Relaxed structures from a DFT study of the 1/2⟨111⟩ 71° mixed dislocation in Nb (Im-3m)

They can include metastable forms and reference structures, such as a clean host or a free molecule. Learned potentials proposed many of the starting structures, and made any amorphous part.

A clean dipole's atoms and cell (Nb203), relaxed in PBEsol:
203
Lattice="38.7458 0 -0.4724 1.2876 32.4729 0.4553 0 0 2.8344" pbc="T T T"
Nb 38.019 13.676 -0.155
Nb 26.091 1.977 -0.145
Nb 34.292 1.972 -0.112
Nb 30.185 4.177 -0.135
Nb 22.024 4.419 -0.124
Nb 38.376 4.398 -0.113
Nb 26.147 6.548 -0.127
Nb 34.233 6.522 -0.133
Nb 18.027 6.851 -0.101
Nb 30.183 8.777 -0.138
Nb 22.202 9.007 -0.111
Nb 38.204 8.958 -0.124
Nb 34.158 11.139 -0.127
Nb 26.224 11.196 -0.13
Nb 30.184 13.43 -0.135
Nb 34.1 15.832 -0.149
Nb 14.448 9.425 0.024
Nb 18.606 16.394 0.032
Nb 22.488 18.568 0.023
Nb 26.381 20.727 -0.012
Nb 10.842 12.068 0.125
Nb 14.738 14.24 0.064
Nb 10.835 16.71 0.117
Nb 14.758 18.976 0.109
Nb 18.714 21.169 0.096
Nb 22.755 23.365 0.073
Nb 27.074 25.496 0.102
Nb 7.248 9.393 0.234
Nb 6.942 14.206 0.177
Nb 3.068 16.327 0.203
Nb 27.333 29.93 0.228
Nb 23.198 32.398 0.232
Nb 3.221 11.523 0.309
Nb 31.482 27.543 0.328
Nb 31.477 32.081 0.323
Nb 3.644 6.824 0.351
Nb 35.632 29.941 0.427
Nb 39.779 32.399 0.437
Nb 3.891 2.381 0.451
Nb 8.025 4.855 0.482
Nb 8.096 0.343 0.568
Nb 12.22 2.663 0.639
Nb 35.897 25.518 0.553
Nb 16.346 0.228 0.669
Nb 12.331 7.163 0.738
Nb 36.579 20.765 0.67
Nb 28.824 1.9 0.807
Nb 20.569 2.24 0.769
Nb 32.9 4.205 0.812
Nb 24.757 4.304 0.817
Nb 16.472 4.704 0.792
Nb 28.838 6.485 0.809
Nb 36.941 6.608 0.818
Nb 20.749 6.744 0.836
Nb 32.86 8.791 0.812
Nb 24.852 8.905 0.819
Nb 28.86 11.116 0.808
Nb 36.791 11.239 0.819
Nb 32.809 13.442 0.814
Nb 24.966 13.621 0.839
Nb 28.876 15.808 0.822
Nb 36.689 15.977 0.766
Nb 32.791 18.127 0.794
Nb 32.66 22.814 0.81
Nb 37.053 2.091 0.857
Nb 16.967 9.235 0.891
Nb 21.019 11.433 0.852
Nb 21.162 16.239 0.935
Nb 25.03 18.404 0.92
Nb 28.896 20.517 0.871
Nb 13.427 11.96 1
Nb 17.294 14.074 0.951
Nb 13.447 16.669 1.048
Nb 17.357 18.857 1.032
Nb 21.304 21.044 1.019
Nb 25.356 23.242 0.98
Nb 21.573 25.733 1.035
Nb 1.176 27.946 1.026
Nb 5.269 30.385 1.014
Nb 9.664 9.663 1.061
Nb 9.533 14.35 1.077
Nb 5.635 16.499 1.105
Nb 1.738 18.635 1.113
Nb 9.514 19.035 1.057
Nb 5.532 21.237 1.052
Nb 13.463 21.361 1.063
Nb 1.47 23.407 1.059
Nb 17.471 23.572 1.052
Nb 9.463 23.685 1.059
Nb 29.991 25.314 1.133
Nb 5.381 25.868 1.054
Nb 13.485 25.992 1.062
Nb 25.85 27.773 1.08
Nb 17.565 28.173 1.055
Nb 9.422 28.271 1.06
Nb 21.753 30.238 1.102
Nb 13.498 30.577 1.065
Nb 5.745 11.711 1.201
Nb 1.839 13.841 1.23
Nb 30.102 29.814 1.233
Nb 25.976 32.249 1.203
Nb 2.4 4.53 1.318
Nb 6.426 6.958 1.318
Nb 2.107 9.069 1.284
Nb 34.226 32.133 1.303
Nb 2.542 0.077 1.435
Nb 6.69 2.535 1.445
Nb 34.297 27.621 1.389
Nb 38.431 30.095 1.421
Nb 10.845 0.396 1.549
Nb 10.84 4.934 1.544
Nb 38.679 25.652 1.52
Nb 19.124 0.08 1.64
Nb 14.989 2.548 1.644
Nb 39.102 20.954 1.562
Nb 35.075 23.083 1.637
Nb 23.341 2.099 1.732
Nb 39.255 16.149 1.668
Nb 35.382 18.27 1.693
Nb 31.481 20.409 1.746
Nb 31.551 1.898 1.762
Nb 27.475 4.216 1.758
Nb 35.629 4.286 1.766
Nb 19.265 4.551 1.763
Nb 31.532 6.475 1.753
Nb 23.453 6.641 1.773
Nb 15.248 6.981 1.769
Nb 27.513 8.822 1.754
Nb 35.536 8.859 1.764
Nb 19.568 9.112 1.798
Nb 31.509 11.093 1.756
Nb 23.609 11.308 1.775
Nb 27.565 13.501 1.762
Nb 35.426 13.534 1.754
Nb 19.835 13.91 1.847
Nb 31.489 15.766 1.754
Nb 23.717 16.083 1.839
Nb 27.585 18.237 1.807
Nb 27.875 23.053 1.847
Nb 15.943 11.75 1.883
Nb 19.933 18.717 1.947
Nb 23.862 20.903 1.932
Nb 12.037 9.677 2.026
Nb 12.148 14.362 1.998
Nb 16.039 16.545 1.962
Nb 8.223 16.645 2.019
Nb 4.305 18.801 2.026
Nb 12.14 19.047 2.005
Nb 8.165 21.338 1.997
Nb 16.099 21.281 2.001
Nb 4.119 23.519 1.995
Nb 20.121 23.471 1.982
Nb 12.139 23.699 2.009
Nb 24.295 25.626 1.972
Nb 16.176 25.929 1.999
Nb 8.089 25.955 2.005
Nb 3.946 28.078 1.984
Nb 20.298 28.058 1.995
Nb 12.137 28.299 2.007
Nb 8.03 30.504 1.984
Nb 16.231 30.5 2.017
Nb 8.26 11.936 2.083
Nb 4.386 14.022 2.125
Nb 28.669 27.608 2.101
Nb 24.542 30.084 2.074
Nb 0.913 6.713 2.241
Nb 4.72 9.199 2.197
Nb 0.652 11.37 2.226
Nb 28.732 32.13 2.181
Nb 1.09 2.229 2.304
Nb 5.201 4.684 2.294
Nb 9.337 7.152 2.341
Nb 32.858 29.818 2.253
Nb 36.991 32.252 2.29
Nb 5.331 0.224 2.416
Nb 32.985 25.325 2.364
Nb 37.121 27.792 2.412
Nb 13.59 0.347 2.525
Nb 9.464 2.658 2.453
Nb 37.603 23.277 2.508
Nb 17.779 2.393 2.632
Nb 13.653 4.869 2.605
Nb 37.938 18.454 2.58
Nb 34.064 20.54 2.622
Nb 26.285 15.932 2.743
Nb 30.176 18.115 2.706
Nb 30.287 22.8 2.68
Nb 18.461 11.574 2.773
Nb 22.39 13.76 2.758
Nb 10.814 21.384 2.949
Nb 6.786 23.618 2.941
Nb 2.664 25.763 2.937
Nb 18.869 25.836 2.933
Nb 23.056 27.927 2.943
Nb 6.693 28.19 2.939
Nb 14.847 28.261 2.948
Nb 2.486 30.247 2.874
Nb 10.771 30.578 2.945
Nb 6.898 18.942 2.951
Nb 2.925 21.107 2.951
Nb 14.81 23.656 2.951
Nb 10.79 26.002 2.953
Nb 18.981 30.379 2.974

A clean dipole's atoms and cell (Nb203), relaxed in PBEsol:
203
Lattice="38.7456 0 -0.4724 1.3888 32.4733 0.491 0 0 2.8344" pbc="T T T"
Nb 22.617 -0.002 -0.235
Nb 35.025 1.942 -0.096
Nb 26.818 2.015 -0.131
Nb 30.939 4.18 -0.112
Nb 22.743 4.476 -0.113
Nb 35.003 6.504 -0.116
Nb 26.916 6.568 -0.106
Nb 18.727 6.925 -0.106
Nb 30.976 8.78 -0.124
Nb 39.002 8.926 -0.111
Nb 23.016 9.042 -0.087
Nb 34.976 11.12 -0.119
Nb 27.056 11.226 -0.114
Nb 31.023 13.441 -0.126
Nb 38.877 13.619 -0.137
Nb 34.955 15.804 -0.134
Nb 27.149 15.981 -0.067
Nb 19.372 11.685 -0.002
Nb 23.267 13.83 -0.042
Nb 27.251 20.785 0.023
Nb 15.455 9.639 0.144
Nb 15.589 14.337 0.127
Nb 19.474 16.489 0.089
Nb 23.357 18.64 0.064
Nb 15.6 19.029 0.148
Nb 19.567 21.244 0.136
Nb 23.607 23.428 0.108
Nb 27.896 25.545 0.128
Nb 11.697 11.968 0.201
Nb 7.819 14.082 0.244
Nb 3.939 16.235 0.247
Nb 11.668 16.667 0.156
Nb 8.16 9.254 0.309
Nb 4.096 11.443 0.342
Nb 28.15 29.979 0.26
Nb 4.582 2.295 0.431
Nb 0.364 4.354 0.373
Nb 8.687 4.733 0.416
Nb 4.386 6.774 0.364
Nb 32.3 27.548 0.351
Nb 32.305 32.086 0.372
Nb 8.813 0.264 0.524
Nb 12.84 7.163 0.488
Nb 36.449 29.9 0.463
Nb 17.067 0.307 0.63
Nb 12.943 2.663 0.567
Nb 36.713 25.47 0.58
Nb 17.137 4.823 0.731
Nb 37.448 20.704 0.705
Nb 29.561 1.915 0.827
Nb 21.266 2.321 0.755
Nb 33.653 4.191 0.833
Nb 25.496 4.34 0.836
Nb 29.61 6.494 0.83
Nb 37.706 6.58 0.832
Nb 33.651 8.782 0.824
Nb 25.654 8.931 0.839
Nb 29.68 11.13 0.819
Nb 37.619 11.204 0.829
Nb 33.648 13.43 0.82
Nb 29.733 15.836 0.84
Nb 37.551 15.924 0.787
Nb 33.649 18.112 0.816
Nb 33.542 22.791 0.839
Nb 37.775 2.043 0.866
Nb 21.496 6.787 0.854
Nb 21.894 11.502 0.888
Nb 25.827 13.671 0.862
Nb 29.762 20.557 0.904
Nb 1.844 32.335 0.942
Nb 17.875 9.362 0.965
Nb 18.174 14.188 1.021
Nb 22.035 16.321 0.983
Nb 25.898 18.464 0.954
Nb 26.216 23.299 1.017
Nb 6.081 30.306 1.027
Nb 14.286 12.057 1.076
Nb 10.38 14.246 1.136
Nb 14.282 16.703 1.089
Nb 18.21 18.938 1.079
Nb 10.352 18.97 1.092
Nb 22.165 21.117 1.059
Nb 6.38 21.153 1.085
Nb 14.299 21.379 1.092
Nb 2.318 23.34 1.092
Nb 10.295 23.633 1.081
Nb 18.315 23.634 1.086
Nb 30.793 25.342 1.143
Nb 6.21 25.794 1.076
Nb 22.41 25.798 1.065
Nb 14.32 26 1.085
Nb 26.669 27.831 1.106
Nb 1.993 27.881 1.054
Nb 10.249 28.214 1.073
Nb 18.399 28.235 1.076
Nb 22.571 30.312 1.121
Nb 14.333 30.58 1.074
Nb 10.672 9.447 1.17
Nb 6.499 16.395 1.157
Nb 2.605 18.554 1.151
Nb 26.791 32.305 1.239
Nb 3.114 4.466 1.322
Nb 7.12 6.875 1.306
Nb 2.918 9.027 1.303
Nb 6.655 11.588 1.258
Nb 2.713 13.761 1.261
Nb 30.924 29.836 1.269
Nb 3.244 -0.001 1.419
Nb 7.38 2.434 1.404
Nb 11.509 4.879 1.442
Nb 35.114 27.591 1.415
Nb 35.052 32.11 1.351
Nb 11.571 0.36 1.505
Nb 39.244 30.037 1.453
Nb 19.832 0.165 1.617
Nb 15.7 2.634 1.588
Nb 39.504 25.595 1.55
Nb 24.052 2.158 1.736
Nb 19.954 4.639 1.75
Nb 15.83 7.128 1.714
Nb 36.243 18.224 1.72
Nb 35.95 23.024 1.686
Nb 32.29 1.89 1.782
Nb 28.224 4.236 1.78
Nb 36.374 4.256 1.783
Nb 32.303 6.47 1.772
Nb 24.214 6.672 1.791
Nb 28.309 8.836 1.77
Nb 36.328 8.837 1.775
Nb 20.407 9.171 1.839
Nb 32.324 11.091 1.764
Nb 24.458 11.354 1.798
Nb 28.413 13.532 1.777
Nb 36.271 13.5 1.764
Nb 32.341 15.767 1.767
Nb 28.449 18.282 1.835
Nb 32.338 20.413 1.78
Nb 20.725 14.005 1.902
Nb 24.588 16.149 1.873
Nb 28.748 23.108 1.892
Nb 13.081 9.678 2.017
Nb 16.862 11.913 1.952
Nb 12.975 14.358 2.04
Nb 16.89 16.634 2.016
Nb 20.796 18.8 1.994
Nb 12.975 19.04 2.036
Nb 24.729 20.968 1.968
Nb 9.004 21.266 2.027
Nb 16.943 21.34 2.037
Nb 4.96 23.444 2.025
Nb 20.969 23.539 2.017
Nb 12.972 23.688 2.032
Nb 25.127 25.683 2.002
Nb 8.918 25.89 2.024
Nb 17.013 25.976 2.026
Nb 4.764 28.004 2.007
Nb 21.127 28.13 2.02
Nb 12.971 28.28 2.023
Nb 8.848 30.427 1.99
Nb 17.062 30.555 2.029
Nb 9.073 16.547 2.069
Nb 5.164 18.709 2.068
Nb 1.222 20.883 2.071
Nb 29.486 27.647 2.125
Nb 25.358 30.149 2.101
Nb 5.56 9.13 2.236
Nb 1.498 11.317 2.243
Nb 9.175 11.766 2.151
Nb 5.273 13.916 2.178
Nb 1.378 16.075 2.171
Nb 29.556 32.163 2.226
Nb 1.797 2.164 2.302
Nb 5.885 4.589 2.275
Nb 1.668 6.676 2.253
Nb 9.911 7.001 2.276
Nb 33.681 29.807 2.29
Nb 37.811 32.206 2.332
Nb 6.034 0.135 2.387
Nb 10.174 2.571 2.393
Nb 33.784 25.307 2.369
Nb 37.936 27.737 2.441
Nb 14.318 0.384 2.484
Nb 14.323 4.922 2.506
Nb 38.463 23.217 2.547
Nb 18.473 2.491 2.596
Nb 38.804 18.388 2.612
Nb 31.035 18.133 2.729
Nb 34.927 20.502 2.655
Nb 31.168 22.832 2.712
Nb 3.296 30.176 2.898
Nb 7.746 18.851 2.993
Nb 3.782 21.027 2.987
Nb 11.648 21.35 2.975
Nb 7.622 23.544 2.967
Nb 15.647 23.69 2.98
Nb 3.492 25.696 2.965
Nb 19.707 25.902 2.962
Nb 11.621 25.966 2.972
Nb 23.88 27.994 2.969
Nb 7.514 28.116 2.956
Nb 15.684 28.29 2.968
Nb 11.598 30.528 2.952
Nb 19.805 30.455 2.987
